Relaxed structures from a DFT study of Rh on Cu's site at the 1/2⟨110⟩ 60° dislocation in Cu (Fm-3m)

They can include metastable forms and reference structures, such as a clean host or a free molecule. Learned potentials proposed many of the starting structures, and made any amorphous part.

The defect in the dipole's cell (Cu629Rh), relaxed in PBEsol with the first 423 atoms held:
630
Lattice="38.3183 0 -0.6299 1.134 24.7042 0.6525 0 0 7.559" pbc="T T T"
Cu 37.302 9.267 -0.253
Cu 19.851 2.97 -0.183
Cu 34.447 11.239 -0.177
Cu 31.819 0.883 -0.057
Cu 24.316 2.868 -0.147
Cu 28.772 2.868 -0.083
Cu 25.798 4.902 -0.086
Cu 21.376 4.965 -0.121
Cu 16.905 5.121 -0.135
Cu 22.924 6.986 -0.073
Cu 27.272 6.958 -0.053
Cu 31.613 7.018 -0.056
Cu 18.603 7.118 -0.092
Cu 35.933 7.139 -0.117
Cu 33.022 9.123 -0.106
Cu 36.321 1.027 0.007
Cu 33.232 2.956 -0.027
Cu 37.722 3.107 0.033
Cu 30.205 4.933 -0.049
Cu 34.618 5.036 -0.019
Cu 1.882 7.311 0.271
Cu 34.638 21.572 0.59
Cu 36.044 23.65 0.636
Cu 2.519 1.179 0.718
Cu 0.779 5.183 0.729
Cu 37.773 19.651 0.664
Cu 39.147 21.733 0.676
Cu 3.948 3.23 0.837
Cu 36.519 17.538 0.844
Cu 7.054 1.239 0.867
Cu 38.01 13.446 0.908
Cu 16.083 1.089 0.986
Cu 11.574 1.232 0.953
Cu 8.514 3.272 1.002
Cu 5.376 5.264 1.049
Cu 36.582 11.314 0.997
Cu 35.155 15.408 1.004
Cu 22.087 2.905 1.091
Cu 26.544 2.857 1.143
Cu 17.604 3.058 1.067
Cu 13.071 3.241 1.051
Cu 19.151 5.034 1.129
Cu 14.624 5.216 1.125
Cu 9.965 5.306 1.124
Cu 38.073 7.225 1.056
Cu 35.164 9.186 1.094
Cu 33.741 13.292 1.095
Cu 29.57 0.842 1.157
Cu 34.068 0.947 1.237
Cu 31.001 2.902 1.207
Cu 23.59 4.921 1.154
Cu 28.002 4.907 1.194
Cu 32.408 4.977 1.225
Cu 20.756 7.04 1.176
Cu 25.098 6.959 1.198
Cu 29.444 6.98 1.209
Cu 33.777 7.071 1.185
Cu 16.478 7.215 1.163
Cu 8.213 7.37 1.197
Cu 12.332 7.409 1.169
Cu 30.876 9.075 1.191
Cu 13.807 9.441 1.219
Cu 9.595 9.493 1.25
Cu 32.311 11.181 1.15
Cu 35.471 3.026 1.258
Cu 36.843 5.107 1.274
Cu 5.38 9.435 1.33
Cu 6.79 11.538 1.327
Cu 15.279 11.455 1.26
Cu 11.032 11.574 1.276
Cu 8.23 13.638 1.325
Cu 12.496 13.624 1.302
Cu 9.696 15.72 1.333
Cu 13.987 15.659 1.337
Cu 6.839 17.767 1.347
Cu 3.883 19.775 1.335
Cu 2.234 23.81 1.326
Cu 4.005 7.338 1.35
Cu 2.533 11.462 1.442
Cu 3.964 13.57 1.393
Cu 1.111 15.571 1.445
Cu 5.401 15.675 1.358
Cu 2.503 17.683 1.365
Cu 11.186 17.778 1.36
Cu 8.288 19.837 1.367
Cu 12.703 19.811 1.406
Cu 5.296 21.849 1.355
Cu 9.753 21.882 1.421
Cu 6.732 23.905 1.412
Cu 1.119 9.351 1.524
Cu 14.21 21.822 1.469
Cu 15.713 23.815 1.548
Cu 11.227 23.913 1.505
Cu 0.26 1.11 1.93
Cu 35.528 19.575 1.856
Cu 36.899 21.653 1.904
Cu 33.785 23.576 1.852
Cu 38.3 23.733 1.927
Cu 1.669 3.186 1.986
Cu 38.663 17.619 2.031
Cu 4.785 1.219 2.052
Cu 9.318 1.248 2.18
Cu 13.827 1.177 2.232
Cu 6.231 3.251 2.2
Cu 3.078 5.236 2.17
Cu 38.716 11.397 2.162
Cu 37.29 15.494 2.156
Cu 34.39 17.446 2.242
Cu 19.851 2.97 2.336
Cu 15.343 3.156 2.32
Cu 10.794 3.279 2.294
Cu 37.302 9.267 2.267
Cu 34.447 11.239 2.343
Cu 35.876 13.363 2.262
Cu 24.316 2.868 2.373
Cu 28.772 2.868 2.437
Cu 25.798 4.902 2.434
Cu 21.376 4.965 2.399
Cu 16.905 5.121 2.384
Cu 7.662 5.286 2.365
Cu 12.299 5.29 2.387
Cu 22.924 6.986 2.447
Cu 18.603 7.118 2.427
Cu 35.933 7.139 2.403
Cu 14.389 7.326 2.424
Cu 10.282 7.41 2.438
Cu 33.022 9.123 2.414
Cu 31.819 0.883 2.463
Cu 36.321 1.027 2.526
Cu 33.232 2.956 2.492
Cu 30.205 4.933 2.47
Cu 34.618 5.036 2.501
Cu 27.272 6.958 2.466
Cu 31.613 7.018 2.463
Cu 6.117 7.343 2.503
Cu 15.915 9.339 2.473
Cu 7.49 9.461 2.54
Cu 11.7 9.499 2.49
Cu 13.156 11.537 2.525
Cu 37.722 3.107 2.552
Cu 4.665 11.505 2.634
Cu 8.911 11.566 2.556
Cu 6.098 13.609 2.611
Cu 10.362 13.648 2.569
Cu 7.548 15.706 2.6
Cu 11.843 15.705 2.593
Cu 4.669 17.732 2.61
Cu 13.359 17.744 2.632
Cu 9.011 17.784 2.611
Cu 1.675 19.72 2.579
Cu 6.086 19.815 2.609
Cu 10.493 19.836 2.647
Cu 3.066 21.799 2.589
Cu 7.524 21.876 2.647
Cu 4.482 23.87 2.623
Cu 3.256 9.406 2.669
Cu 1.828 13.517 2.715
Cu 3.254 15.63 2.651
Cu 11.98 21.866 2.709
Cu 8.982 23.918 2.724
Cu 1.882 7.311 2.79
Cu 13.468 23.881 2.791
Cu 34.638 21.572 3.11
Cu 2.519 1.179 3.238
Cu 0.779 5.183 3.249
Cu 37.773 19.651 3.183
Cu 39.147 21.733 3.195
Cu 36.044 23.65 3.156
Cu 7.054 1.239 3.387
Cu 3.948 3.23 3.357
Cu 38.01 13.446 3.427
Cu 36.519 17.538 3.364
Cu 16.083 1.089 3.505
Cu 11.574 1.232 3.472
Cu 8.514 3.272 3.521
Cu 36.582 11.314 3.517
Cu 35.155 15.408 3.524
Cu 22.087 2.905 3.61
Cu 17.604 3.058 3.587
Cu 13.071 3.241 3.571
Cu 19.151 5.034 3.649
Cu 14.624 5.216 3.644
Cu 5.376 5.264 3.569
Cu 9.965 5.306 3.644
Cu 38.073 7.225 3.576
Cu 35.164 9.186 3.614
Cu 33.741 13.292 3.615
Cu 29.57 0.842 3.676
Cu 26.544 2.857 3.662
Cu 31.001 2.902 3.727
Cu 23.59 4.921 3.674
Cu 28.002 4.907 3.713
Cu 32.408 4.977 3.744
Cu 20.756 7.04 3.696
Cu 25.098 6.959 3.718
Cu 29.444 6.98 3.729
Cu 33.777 7.071 3.705
Cu 16.478 7.215 3.683
Cu 8.213 7.37 3.717
Cu 12.332 7.409 3.689
Cu 30.876 9.075 3.711
Cu 13.807 9.441 3.739
Cu 32.311 11.181 3.669
Cu 34.068 0.947 3.757
Cu 35.471 3.026 3.777
Cu 36.843 5.107 3.793
Cu 5.38 9.435 3.849
Cu 9.595 9.493 3.769
Cu 6.79 11.538 3.847
Cu 15.279 11.455 3.779
Cu 11.032 11.574 3.796
Cu 8.23 13.638 3.844
Cu 12.496 13.624 3.822
Cu 2.234 23.81 3.846
Cu 4.005 7.338 3.87
Cu 3.964 13.57 3.913
Cu 5.401 15.675 3.878
Cu 9.696 15.72 3.853
Cu 13.987 15.659 3.857
Cu 2.503 17.683 3.885
Cu 6.839 17.767 3.866
Cu 11.186 17.778 3.88
Cu 3.883 19.775 3.854
Cu 8.288 19.837 3.887
Cu 12.703 19.811 3.925
Cu 5.296 21.849 3.875
Cu 9.753 21.882 3.941
Cu 6.732 23.905 3.932
Cu 1.119 9.351 4.043
Cu 2.533 11.462 3.961
Cu 1.111 15.571 3.965
Cu 14.21 21.822 3.989
Cu 11.227 23.913 4.024
Cu 15.713 23.815 4.068
Cu 0.26 1.11 4.449
Cu 35.528 19.575 4.376
Cu 36.899 21.653 4.424
Cu 33.785 23.576 4.372
Cu 38.3 23.733 4.447
Cu 1.669 3.186 4.505
Cu 38.663 17.619 4.55
Cu 4.785 1.219 4.571
Cu 9.318 1.248 4.7
Cu 6.231 3.251 4.719
Cu 3.078 5.236 4.69
Cu 38.716 11.397 4.681
Cu 37.29 15.494 4.676
Cu 13.827 1.177 4.751
Cu 15.343 3.156 4.84
Cu 10.794 3.279 4.814
Cu 37.302 9.267 4.786
Cu 35.876 13.363 4.781
Cu 34.39 17.446 4.762
Cu 24.316 2.868 4.892
Cu 19.851 2.97 4.856
Cu 21.376 4.965 4.919
Cu 16.905 5.121 4.904
Cu 7.662 5.286 4.885
Cu 12.299 5.29 4.907
Cu 18.603 7.118 4.947
Cu 35.933 7.139 4.922
Cu 14.389 7.326 4.943
Cu 33.022 9.123 4.934
Cu 34.447 11.239 4.862
Cu 31.819 0.883 4.982
Cu 36.321 1.027 5.046
Cu 28.772 2.868 4.956
Cu 33.232 2.956 5.012
Cu 25.798 4.902 4.953
Cu 30.205 4.933 4.99
Cu 34.618 5.036 5.02
Cu 22.924 6.986 4.966
Cu 27.272 6.958 4.986
Cu 31.613 7.018 4.983
Cu 6.117 7.343 5.022
Cu 10.282 7.41 4.958
Cu 15.915 9.339 4.992
Cu 11.7 9.499 5.01
Cu 13.156 11.537 5.045
Cu 37.722 3.107 5.072
Cu 7.49 9.461 5.06
Cu 8.911 11.566 5.076
Cu 6.098 13.609 5.131
Cu 10.362 13.648 5.089
Cu 7.548 15.706 5.12
Cu 11.843 15.705 5.113
Cu 4.669 17.732 5.129
Cu 9.011 17.784 5.13
Cu 1.675 19.72 5.099
Cu 6.086 19.815 5.129
Cu 3.066 21.799 5.109
Cu 4.482 23.87 5.142
Cu 3.256 9.406 5.188
Cu 4.665 11.505 5.153
Cu 1.828 13.517 5.234
Cu 3.254 15.63 5.17
Cu 13.359 17.744 5.151
Cu 10.493 19.836 5.167
Cu 7.524 21.876 5.167
Cu 11.98 21.866 5.229
Cu 8.982 23.918 5.244
Cu 1.882 7.311 5.31
Cu 13.468 23.881 5.311
Cu 34.638 21.571 5.63
Cu 37.773 19.651 5.703
Cu 39.147 21.733 5.715
Cu 36.044 23.65 5.675
Cu 2.519 1.179 5.758
Cu 0.779 5.183 5.768
Cu 7.054 1.239 5.907
Cu 3.948 3.23 5.877
Cu 38.01 13.446 5.947
Cu 36.519 17.538 5.883
Cu 16.083 1.089 6.025
Cu 11.574 1.232 5.992
Cu 8.514 3.272 6.041
Cu 36.582 11.314 6.036
Cu 35.155 15.408 6.043
Cu 22.087 2.905 6.13
Cu 17.604 3.058 6.107
Cu 13.071 3.241 6.09
Cu 5.376 5.264 6.088
Cu 38.073 7.225 6.096
Cu 35.164 9.186 6.133
Cu 33.741 13.292 6.134
Cu 29.57 0.842 6.196
Cu 26.544 2.857 6.182
Cu 31.001 2.902 6.247
Cu 23.59 4.921 6.194
Cu 28.002 4.907 6.233
Cu 19.151 5.034 6.168
Cu 14.624 5.216 6.164
Cu 9.965 5.306 6.164
Cu 20.756 7.04 6.215
Cu 25.098 6.959 6.237
Cu 29.444 6.98 6.249
Cu 33.777 7.071 6.224
Cu 16.478 7.215 6.202
Cu 8.213 7.37 6.236
Cu 12.332 7.409 6.209
Cu 30.876 9.075 6.231
Cu 32.311 11.181 6.189
Cu 34.068 0.947 6.277
Cu 35.471 3.026 6.297
Cu 32.408 4.977 6.264
Cu 36.843 5.107 6.313
Cu 13.807 9.441 6.258
Cu 9.595 9.493 6.289
Cu 15.279 11.455 6.299
Cu 11.032 11.574 6.316
Cu 12.496 13.624 6.342
Cu 4.005 7.338 6.389
Cu 5.38 9.435 6.369
Cu 6.79 11.538 6.367
Cu 3.964 13.57 6.433
Cu 8.23 13.638 6.364
Cu 5.401 15.675 6.397
Cu 9.696 15.72 6.373
Cu 13.987 15.659 6.377
Cu 2.503 17.683 6.404
Cu 6.839 17.767 6.386
Cu 11.186 17.778 6.4
Cu 3.883 19.775 6.374
Cu 8.288 19.837 6.406
Cu 12.703 19.811 6.445
Cu 5.296 21.849 6.395
Cu 2.234 23.81 6.365
Cu 2.533 11.462 6.481
Cu 1.111 15.571 6.484
Cu 14.21 21.822 6.509
Cu 9.753 21.882 6.461
Cu 6.732 23.905 6.452
Cu 11.227 23.913 6.544
Cu 1.119 9.351 6.563
Cu 15.713 23.815 6.588
Cu 35.528 19.575 6.895
Cu 36.899 21.653 6.944
Cu 33.785 23.576 6.892
Cu 0.26 1.11 6.969
Cu 1.669 3.186 7.025
Cu 38.3 23.733 6.966
Cu 4.785 1.219 7.091
Cu 38.663 17.619 7.07
Cu 9.318 1.248 7.22
Cu 6.231 3.251 7.239
Cu 3.078 5.236 7.209
Cu 38.716 11.397 7.201
Cu 37.29 15.494 7.196
Cu 13.827 1.177 7.271
Cu 10.794 3.279 7.334
Cu 35.876 13.363 7.301
Cu 34.39 17.446 7.281
Cu 15.343 3.156 7.359
Cu 7.662 5.286 7.405
Cu 12.299 5.29 7.426
Cu 6.117 7.343 7.542
Cu 14.389 7.326 7.463
Cu 10.282 7.41 7.478
Cu 15.915 9.339 7.512
Cu 11.7 9.499 7.53
Cu 7.49 9.461 7.58
Cu 13.156 11.537 7.565
Cu 8.911 11.566 7.595
Cu 10.362 13.648 7.61
Cu 7.548 15.706 7.64
Cu 11.843 15.705 7.633
Cu 4.669 17.732 7.649
Cu 1.675 19.72 7.619
Cu 6.086 19.815 7.648
Cu 3.066 21.799 7.628
Cu 3.256 9.406 7.708
Cu 4.665 11.505 7.673
Cu 6.098 13.609 7.651
Cu 3.254 15.63 7.69
Cu 13.359 17.744 7.671
Cu 9.011 17.784 7.651
Cu 10.493 19.836 7.686
Cu 7.524 21.876 7.688
Cu 11.98 21.866 7.75
Cu 4.482 23.87 7.662
Cu 1.828 13.517 7.754
Cu 8.982 23.918 7.763
Cu 13.468 23.881 7.83
Cu 18.337 0.992 -0.263
Cu 27.322 0.824 -0.156
Cu 22.831 0.852 -0.23
Cu 30.177 11.138 -0.064
Cu 31.609 13.243 -0.091
Cu 24.433 9.028 -0.036
Cu 28.73 9.038 -0.047
Cu 20.152 9.135 -0.046
Cu 25.912 11.088 -0.016
Cu 21.646 11.158 -0.005
Cu 23.116 13.185 0.031
Cu 27.361 13.175 -0.006
Cu 28.781 15.283 0.006
Cu 30.159 17.399 0.033
Cu 24.576 15.216 0.071
Cu 26.024 17.318 0.139
Cu 21.817 17.384 0.153
Cu 24.021 19.499 0.19
Cu 28.645 19.456 0.196
Cu 25.525 21.475 0.269
Cu 22.473 23.554 0.324
Cu 33.239 19.515 0.433
Cu 30.078 21.492 0.376
Cu 26.992 23.498 0.387
Cu 31.522 23.529 0.524
Cu 20.585 0.911 1.007
Cu 25.076 0.825 1.06
Cu 26.582 9.02 1.222
Cu 22.289 9.067 1.22
Cu 18.028 9.23 1.212
Cu 28.044 11.105 1.226
Cu 29.483 13.206 1.219
Cu 30.894 15.309 1.21
Cu 32.27 17.403 1.166
Cu 23.778 11.106 1.255
Cu 19.52 11.247 1.255
Cu 25.242 13.157 1.279
Cu 20.995 13.265 1.294
Cu 16.751 13.468 1.299
Cu 26.682 15.24 1.305
Cu 22.465 15.288 1.333
Cu 18.238 15.481 1.345
Cu 23.924 17.348 1.398
Cu 28.077 17.372 1.358
Cu 19.764 17.496 1.401
Cu 15.518 17.684 1.381
Cu 26.352 19.439 1.431
Cu 21.694 19.509 1.431
Cu 17.151 19.687 1.428
Cu 30.936 19.482 1.528
Cu 23.233 21.507 1.508
Cu 18.7 21.659 1.489
Cu 27.797 21.473 1.565
Cu 24.732 23.509 1.61
Cu 20.219 23.628 1.571
Cu 32.362 21.517 1.748
Cu 29.254 23.505 1.706
Cu 22.832 0.853 2.29
Cu 18.338 0.991 2.256
Cu 27.321 0.824 2.364
Cu 31.609 13.243 2.428
Cu 33.02 15.344 2.383
Cu 24.434 9.027 2.483
Cu 28.729 9.04 2.473
Cu 20.152 9.137 2.474
Cu 25.913 11.086 2.505
Cu 30.177 11.138 2.456
Cu 21.647 11.163 2.515
Cu 17.398 11.349 2.516
Cu 23.117 13.198 2.549
Cu 27.364 13.171 2.515
Cu 28.787 15.279 2.526
Cu 18.873 13.362 2.558
Cu 14.627 13.561 2.56
Cu 24.571 15.246 2.581
Cu 20.353 15.373 2.6
Cu 16.117 15.582 2.601
Cu 25.99 17.334 2.632
Cu 21.857 17.391 2.65
Cu 30.171 17.398 2.554
Cu 17.652 17.6 2.65
Cu 24.026 19.466 2.686
Cu 28.652 19.46 2.716
Cu 19.404 19.598 2.691
Cu 14.92 19.761 2.68
Cu 16.449 21.751 2.742
Cu 25.517 21.466 2.787
Cu 20.964 21.565 2.756
Cu 22.471 23.562 2.842
Cu 17.964 23.725 2.821
Cu 30.08 21.494 2.896
Cu 26.989 23.495 2.907
Cu 33.239 19.515 2.952
Cu 31.523 23.529 3.044
Cu 20.586 0.91 3.529
Cu 25.076 0.825 3.58
Cu 26.583 9.019 3.742
Cu 22.289 9.068 3.739
Cu 18.028 9.23 3.731
Cu 28.044 11.105 3.747
Cu 29.484 13.206 3.741
Cu 30.894 15.31 3.732
Cu 32.272 17.404 3.69
Cu 23.778 11.108 3.771
Cu 19.52 11.246 3.775
Cu 25.241 13.164 3.795
Cu 20.994 13.264 3.814
Cu 16.751 13.468 3.819
Cu 26.681 15.243 3.816
Cu 22.463 15.286 3.854
Cu 18.237 15.481 3.861
Cu 23.924 17.346 3.89
Cu 28.075 17.373 3.86
Cu 19.764 17.494 3.904
Cu 15.518 17.685 3.904
Cu 26.354 19.44 3.949
Cu 21.697 19.508 3.946
Cu 17.15 19.687 3.948
Cu 30.936 19.482 4.048
Cu 23.231 21.515 4.015
Cu 18.701 21.658 4.01
Cu 27.8 21.473 4.085
Cu 24.732 23.51 4.128
Cu 20.219 23.628 4.092
Cu 29.255 23.505 4.225
Cu 32.362 21.517 4.268
Cu 22.831 0.852 4.808
Cu 18.337 0.992 4.776
Cu 27.323 0.825 4.884
Cu 31.609 13.243 4.948
Cu 33.02 15.344 4.902
Cu 24.434 9.029 5.002
Cu 28.73 9.039 4.992
Cu 20.152 9.136 4.993
Cu 25.912 11.089 5.023
Cu 30.177 11.138 4.976
Cu 21.646 11.159 5.034
Cu 17.398 11.348 5.036
Cu 27.361 13.176 5.035
Cu 28.78 15.284 5.047
Cu 23.116 13.187 5.067
Cu 18.87 13.358 5.077
Cu 14.626 13.561 5.08
Cu 24.573 15.227 5.094
Cu 20.344 15.364 5.118
Cu 16.118 15.582 5.121
Cu 26.022 17.32 5.123
Cu 21.817 17.379 5.148
Cu 30.159 17.4 5.075
Cu 17.662 17.6 5.17
Cu 24.023 19.508 5.178
Cu 28.645 19.457 5.237
Cu 19.409 19.594 5.21
Cu 14.92 19.762 5.2
Cu 25.528 21.475 5.305
Cu 20.966 21.558 5.278
Cu 16.449 21.75 5.262
Cu 17.964 23.725 5.34
Cu 30.077 21.492 5.416
Cu 26.994 23.498 5.428
Cu 22.472 23.555 5.364
Cu 33.239 19.515 5.473
Cu 31.522 23.529 5.563
Cu 20.586 0.909 6.048
Cu 25.075 0.826 6.1
Cu 32.269 17.403 6.207
Cu 26.582 9.02 6.261
Cu 22.288 9.066 6.258
Cu 18.027 9.229 6.251
Cu 23.777 11.105 6.292
Cu 28.044 11.105 6.266
Cu 19.518 11.243 6.295
Cu 25.241 13.157 6.315
Cu 29.483 13.207 6.259
Cu 20.992 13.258 6.334
Cu 16.751 13.468 6.339
Cu 26.674 15.247 6.34
Cu 30.894 15.309 6.25
Cu 22.453 15.268 6.373
Cu 18.236 15.481 6.382
Rh 23.924 17.361 6.424
Cu 28.063 17.375 6.389
Cu 19.768 17.493 6.432
Cu 15.52 17.684 6.422
Cu 26.325 19.418 6.469
Cu 21.722 19.491 6.466
Cu 17.151 19.687 6.467
Cu 23.237 21.505 6.542
Cu 18.701 21.657 6.529
Cu 30.934 19.482 6.568
Cu 27.789 21.462 6.604
Cu 24.732 23.51 6.649
Cu 20.218 23.629 6.611
Cu 29.252 23.502 6.745
Cu 32.361 21.517 6.787
Cu 33.02 15.344 7.421
Cu 17.398 11.349 7.556
Cu 18.871 13.36 7.597
Cu 14.627 13.561 7.6
Cu 20.345 15.367 7.641
Cu 16.118 15.582 7.641
Cu 17.662 17.599 7.689
Cu 19.409 19.594 7.728
Cu 14.92 19.762 7.719
Cu 20.966 21.56 7.791
Cu 16.45 21.75 7.781
Cu 17.964 23.725 7.86
